Relaxed crystal structures

Ti8CoOs3 (P4/mmm), relaxed in r2SCAN:
{"group": "P4/mmm", "cell": {"a": 3.079, "c": 19.155}, "sites": [["Ti", "2g", 0, 0, 0.1694], ["Ti", "2g", 0, 0, 0.3272], ["Ti", "2h", 0.5, 0.5, 0.076], ["Ti", "2h", 0.5, 0.5, 0.4214], ["Co", "1a", 0, 0, 0], ["Os", "1b", 0, 0, 0.5], ["Os", "2h", 0.5, 0.5, 0.2488]]}

Ti5Mn4In (P4/mmm), relaxed in r2SCAN:
{"group": "P4/mmm", "cell": {"a": 3.052, "c": 15.793}, "sites": [["Ti", "1a", 0, 0, 0], ["Ti", "2g", 0, 0, 0.1944], ["Ti", "2g", 0, 0, 0.3722], ["Mn", "2h", 0.5, 0.5, 0.0945], ["Mn", "2h", 0.5, 0.5, 0.2889], ["In", "1d", 0.5, 0.5, 0.5]]}

Ti4Fe2As3 (Amm2), no spin, relaxed in r2SCAN:
{"group": "Amm2", "cell": {"a": 3.604, "b": 10.79, "c": 6.555}, "sites": [["Ti", "2a", 0, 0, 0], ["Ti", "2b", 0.5, 0, 0.352], ["Ti", "4d", 0, 0.2093, 0.3685], ["Fe", "4e", 0.5, 0.1238, 0.7201], ["As", "2a", 0, 0, 0.614], ["As", "4e", 0.5, 0.171, 0.0825]]}
